Relaxed structures: P4/mcc TaTe4(100) on P4/ncc Sr3SiO5(101)

2 cells of TaTe4(100) on 1 of Sr3SiO5(101), with [001] along [010]; the film is strained by +0.5% and −2.3% in the plane and +0.6% along its normal. The learned potential PET-MAD placed the film on the substrate, for up to three pairs of terminations. DFT then relaxed up to 6 Å on each side of the interface, with the rest of the substrate held and the rest of the film rigid, and the same atoms of each slab alone.

The interface (70 O, 14 Si, 42 Sr, 8 Ta and 32 Te atoms), relaxed in r2SCAN+rVV10:
166
Lattice="6.9025 0 0 0 12.8065 0 0 0 46.08" pbc="T T F"
O 0.039 10.204 6.946
O 4.913 7.38 7.03
O 1.435 1.945 7.138
Sr 4.877 10.963 7.43
O 6.032 0.419 7.723
Sr 1.24 4.508 7.676
O 2.392 6.673 7.691
Sr 0.262 8.153 7.799
O 6.032 3.084 7.938
Si 3.61 7.797 7.902
O 3.035 9.324 7.912
Si 0.074 1.722 8.01
Sr 3.732 1.694 8.146
Sr 1.332 11.625 8.104
Sr 4.837 5.219 8.411
O 3.433 12.399 9.113
O 2.819 3.827 9.357
O 4.115 7.47 9.446
O 0.006 5.536 9.467
O 0.599 1.483 9.556
O 5.654 10.284 9.747
O 0.731 8.526 10.414
Sr 2.15 6.468 10.472
Sr 5.641 12.787 10.467
Sr 3.366 9.832 10.629
O 4.463 2.217 10.685
Si 3.455 3.498 10.843
Si 6.835 9.906 10.798
O 0.984 11.162 10.76
Sr 6.849 3.432 10.943
Sr 2.138 0.495 11.206
O 4.251 4.858 11.247
Sr 5.6 7.003 11.246
O 2.375 3.058 11.991
O 3.451 7.875 12.146
O 6.178 9.651 12.287
O 4.176 12.027 12.309
O 0 0.997 12.45
O 1.076 5.813 12.605
Sr 4.731 1.924 13.376
O 6.178 3.948 13.381
Sr 1.28 8.327 13.376
Sr 3.451 5.429 13.711
O 2.375 10.541 13.677
Si 0 5.366 13.751
O 5.826 6.595 13.826
Sr 0 11.706 13.792
Si 3.451 11.769 13.751
O 2.726 0.381 14.122
Sr 1.28 2.405 14.127
Sr 4.731 8.808 14.127
O 4.527 11.322 14.898
O 3.451 3.332 15.053
O 0.725 5.108 15.194
O 2.726 7.484 15.216
O 0 9.26 15.357
O 5.826 1.27 15.512
Sr 5.623 3.784 16.283
Sr 2.172 10.187 16.283
O 0.725 12.211 16.288
Sr 3.451 0.886 16.618
O 4.527 5.997 16.584
Si 0 0.823 16.659
O 1.076 2.051 16.733
Sr 0 7.163 16.699
Si 3.451 7.226 16.659
Sr 2.172 4.265 17.034
O 4.176 8.644 17.029
Sr 5.623 10.668 17.034
O 2.375 6.779 17.805
O 3.451 11.595 17.96
O 6.178 0.565 18.101
O 4.176 2.941 18.123
O 0 4.717 18.264
O 1.076 9.534 18.419
Sr 4.731 5.644 19.19
O 6.178 7.668 19.195
Sr 1.28 12.048 19.19
O 2.375 1.454 19.491
Sr 3.451 9.15 19.525
Sr 0 2.62 19.606
Si 3.451 2.683 19.566
Si 0 9.086 19.566
O 5.826 10.315 19.64
O 2.726 4.101 19.936
Sr 1.28 6.125 19.941
Sr 4.731 12.528 19.941
O 4.527 2.236 20.712
O 3.451 7.052 20.867
O 6.897 0.229 21.038
O 0.725 8.828 21.008
O 2.726 11.204 21.03
O 5.784 4.913 21.448
Sr 2.184 1.078 22.072
O 0.859 3.191 22.063
Sr 5.628 7.486 22.07
Sr 3.352 4.593 22.431
O 4.502 9.68 22.438
Si 0.046 4.524 22.527
Si 3.48 10.953 22.471
Sr 6.86 11.024 22.508
O 1.016 5.842 22.598
Sr 5.638 1.607 22.834
Sr 2.194 8.039 22.824
O 4.284 12.338 22.782
O 4.083 6.626 23.683
O 2.426 10.607 23.675
O 0.678 0.466 23.787
O 3.438 2.316 23.989
O 6.391 4.161 24.032
O 6.891 8.434 24.181
Sr 4.809 9.177 25.042
O 6.19 11.381 25.052
Sr 1.392 2.732 25.151
O 2.627 4.973 25.183
Si 3.54 6.348 25.215
Si 0.081 0.008 25.252
Sr 0.318 6.321 25.312
O 2.583 7.658 25.481
Sr 3.747 12.617 25.462
O 5.901 1.211 25.571
Sr 4.745 3.546 25.693
Sr 1.327 9.899 25.72
O 4.871 6.178 26.113
O 1.393 12.722 26.188
O 3.535 10.374 26.815
Te 6.853 4.195 28.253
Te 3.263 2.61 28.39
Te 3.402 9.135 28.389
Te 6.704 10.743 28.437
Te 3.327 5.484 29.389
Te 6.78 7.868 29.463
Te 6.777 1.366 29.561
Te 3.314 12.079 29.67
Ta 1.577 3.479 30.525
Ta 5.085 3.488 30.49
Ta 1.566 9.969 30.548
Ta 5.057 9.954 30.585
Te 3.308 7.809 31.316
Te 6.783 5.624 31.405
Te 3.34 1.448 31.569
Te 6.769 12.066 31.578
Te 3.34 4.435 32.648
Te 6.773 2.602 32.682
Te 6.782 8.97 32.678
Te 3.309 10.845 32.712
Te 3.33 2.494 34.936
Te 6.782 4.533 34.937
Te 3.33 8.897 34.936
Te 6.782 10.936 34.937
Te 6.786 1.399 36.143
Te 3.334 5.634 36.142
Te 6.786 7.803 36.143
Te 3.334 12.037 36.142
Ta 1.611 3.519 37.044
Ta 5.062 3.518 37.043
Ta 1.611 9.922 37.044
Ta 5.062 9.921 37.043
Te 3.332 1.454 38.145
Te 6.783 5.589 38.147
Te 3.332 7.857 38.145
Te 6.783 11.992 38.147
Te 6.786 2.869 39.247
Te 6.786 9.272 39.247
Te 3.335 4.162 39.254
Te 3.335 10.566 39.254

The strained slab of P4/mcc TaTe4(100) alone (8 Ta and 32 Te atoms), relaxed in r2SCAN+rVV10:
40
Lattice="6.9025 0 0 0 12.8065 0 0 0 24" pbc="T T F"
Te 3.341 2.854 6.529
Te 6.792 4.152 6.529
Te 3.341 9.257 6.529
Te 6.792 10.556 6.529
Te 6.792 1.437 7.656
Te 3.34 5.569 7.656
Te 6.792 7.841 7.656
Te 3.341 11.973 7.656
Ta 1.615 3.503 8.735
Ta 5.066 3.503 8.735
Ta 1.616 9.906 8.735
Ta 5.066 9.906 8.735
Te 3.34 1.386 9.656
Te 6.791 5.62 9.656
Te 3.34 7.789 9.656
Te 6.792 12.023 9.656
Te 6.79 2.538 10.855
Te 3.339 4.467 10.856
Te 6.79 8.941 10.855
Te 3.339 10.87 10.856
Te 3.325 2.483 13.057
Te 6.777 4.522 13.058
Te 3.325 8.886 13.057
Te 6.777 10.925 13.058
Te 6.78 1.388 14.265
Te 3.328 5.622 14.264
Te 6.78 7.792 14.265
Te 3.328 12.026 14.264
Ta 1.605 3.508 15.166
Ta 5.056 3.507 15.165
Ta 1.605 9.911 15.166
Ta 5.056 9.91 15.165
Te 3.326 1.443 16.266
Te 6.777 5.578 16.268
Te 3.326 7.846 16.266
Te 6.777 11.981 16.268
Te 6.78 2.858 17.369
Te 3.329 4.151 17.376
Te 6.78 9.261 17.369
Te 3.329 10.555 17.376

The interface (70 O, 14 Si, 42 Sr, 8 Ta and 32 Te atoms), relaxed in r2SCAN+rVV10:
166
Lattice="6.9025 0 0 0 12.8065 0 0 0 46.08" pbc="T T F"
O 3.534 3.871 6.847
O 4.79 8.494 7.087
O 1.488 1.2 7.219
Sr 1.462 4.569 7.373
O 2.409 6.963 7.678
Sr 4.686 11.008 7.72
O 5.939 0.323 7.839
Sr 3.76 1.854 7.917
Si 3.482 8.158 8.01
Si 0.165 1.524 8.082
O 6.424 3.02 8.064
O 2.616 9.567 8.217
Sr 4.738 5.146 8.254
Sr 0.108 8.036 8.277
Sr 1.379 11.719 8.487
O 6.867 5.875 9.32
O 3.454 12.253 9.324
O 4.155 7.676 9.443
O 2.54 3.96 9.572
O 5.985 10.261 9.639
O 0.629 1.247 9.653
Sr 2.205 6.45 10.505
Sr 5.593 0.062 10.558
O 4.439 2.294 10.637
O 0.827 8.516 10.643
Sr 0.039 3.459 10.772
Si 3.406 3.544 10.89
Si 0.044 9.915 10.935
Sr 3.406 9.89 10.87
O 1.066 11.172 11.02
Sr 2.171 0.564 11.35
O 4.243 4.891 11.292
Sr 5.581 6.952 11.297
O 2.375 3.058 12.062
O 3.451 7.875 12.217
O 6.178 9.651 12.358
O 4.176 12.027 12.38
O 0 0.997 12.521
O 1.076 5.813 12.675
Sr 4.731 1.924 13.447
Sr 1.28 8.327 13.447
O 6.178 3.948 13.452
O 2.375 10.541 13.748
Si 0 5.366 13.822
Sr 3.451 5.429 13.782
Si 3.451 11.769 13.822
O 5.826 6.595 13.897
Sr 0 11.706 13.863
O 2.726 0.381 14.193
Sr 1.28 2.405 14.198
Sr 4.731 8.808 14.198
O 4.527 11.322 14.969
O 3.451 3.332 15.124
O 0.725 5.108 15.265
O 2.726 7.484 15.287
O 0 9.26 15.428
O 5.826 1.27 15.583
Sr 5.623 3.784 16.354
Sr 2.172 10.187 16.354
O 0.725 12.211 16.359
Si 0 0.823 16.729
Sr 3.451 0.886 16.689
O 4.527 5.997 16.655
Si 3.451 7.226 16.729
O 1.076 2.051 16.804
Sr 0 7.163 16.77
Sr 2.172 4.265 17.105
O 4.176 8.644 17.1
Sr 5.623 10.668 17.105
O 2.375 6.779 17.876
O 3.451 11.595 18.031
O 6.178 0.565 18.172
O 4.176 2.941 18.194
O 0 4.717 18.335
O 1.076 9.534 18.49
Sr 4.731 5.644 19.261
O 6.178 7.668 19.266
Sr 1.28 12.048 19.261
O 2.375 1.454 19.562
Si 3.451 2.683 19.636
Si 0 9.086 19.636
Sr 3.451 9.15 19.596
Sr 0 2.62 19.677
O 5.826 10.315 19.711
O 2.726 4.101 20.007
Sr 1.28 6.125 20.012
Sr 4.731 12.528 20.012
O 4.527 2.236 20.783
O 3.451 7.052 20.938
O 0 0.237 21.105
O 0.725 8.828 21.079
O 2.726 11.204 21.101
O 5.816 4.918 21.446
Sr 2.177 1.077 22.119
O 0.854 3.175 22.192
Sr 5.641 7.484 22.151
Sr 3.386 4.646 22.506
O 4.532 9.681 22.484
Si 3.504 10.942 22.529
Si 0.039 4.543 22.57
O 1.041 5.83 22.618
Sr 6.848 11.018 22.552
O 4.304 12.342 22.797
Sr 5.667 1.612 22.891
Sr 2.163 8.023 22.92
O 4.081 6.707 23.763
O 2.498 10.608 23.784
O 0.698 0.383 23.859
O 6.287 4.22 24.035
O 3.443 2.194 24.109
O 6.875 8.408 24.291
Sr 1.312 2.821 25.129
O 6.109 11.335 25.119
O 2.65 4.985 25.161
Sr 4.837 9.117 25.151
Si 3.531 6.372 25.279
Si 0.059 12.745 25.317
Sr 3.654 12.788 25.27
O 5.913 1.173 25.604
Sr 0.311 6.226 25.625
O 2.57 7.671 25.592
Sr 4.781 3.534 25.807
Sr 1.275 9.896 25.781
O 4.84 6.212 26.202
O 1.359 12.522 26.251
O 0.052 3.856 26.989
Te 3.377 10.529 28.328
Te 6.807 2.595 28.518
Te 3.2 4.208 28.528
Te 6.68 8.935 28.46
Te 6.744 11.805 29.505
Te 3.286 1.351 29.578
Te 3.29 7.676 29.63
Te 6.723 5.564 29.756
Ta 1.602 9.794 30.57
Ta 4.989 9.783 30.605
Ta 1.558 3.441 30.691
Ta 4.979 3.455 30.65
Te 6.716 1.295 31.454
Te 3.296 11.916 31.508
Te 6.755 7.752 31.641
Te 3.276 5.563 31.655
Te 6.756 10.723 32.735
Te 3.288 2.465 32.781
Te 6.717 4.347 32.809
Te 3.287 8.899 32.765
Te 6.742 2.39 35.028
Te 3.291 4.428 35.029
Te 6.742 8.793 35.028
Te 3.291 10.831 35.029
Te 3.295 1.295 36.236
Te 6.745 5.529 36.234
Te 3.295 7.698 36.236
Te 6.745 11.932 36.234
Ta 1.571 3.414 37.136
Ta 5.022 3.414 37.137
Ta 1.571 9.817 37.136
Ta 5.022 9.818 37.137
Te 6.743 1.349 38.237
Te 3.292 5.485 38.239
Te 6.743 7.752 38.237
Te 3.292 11.888 38.239
Te 3.295 2.764 39.339
Te 6.746 4.058 39.346
Te 3.295 9.168 39.339
Te 6.746 10.461 39.346
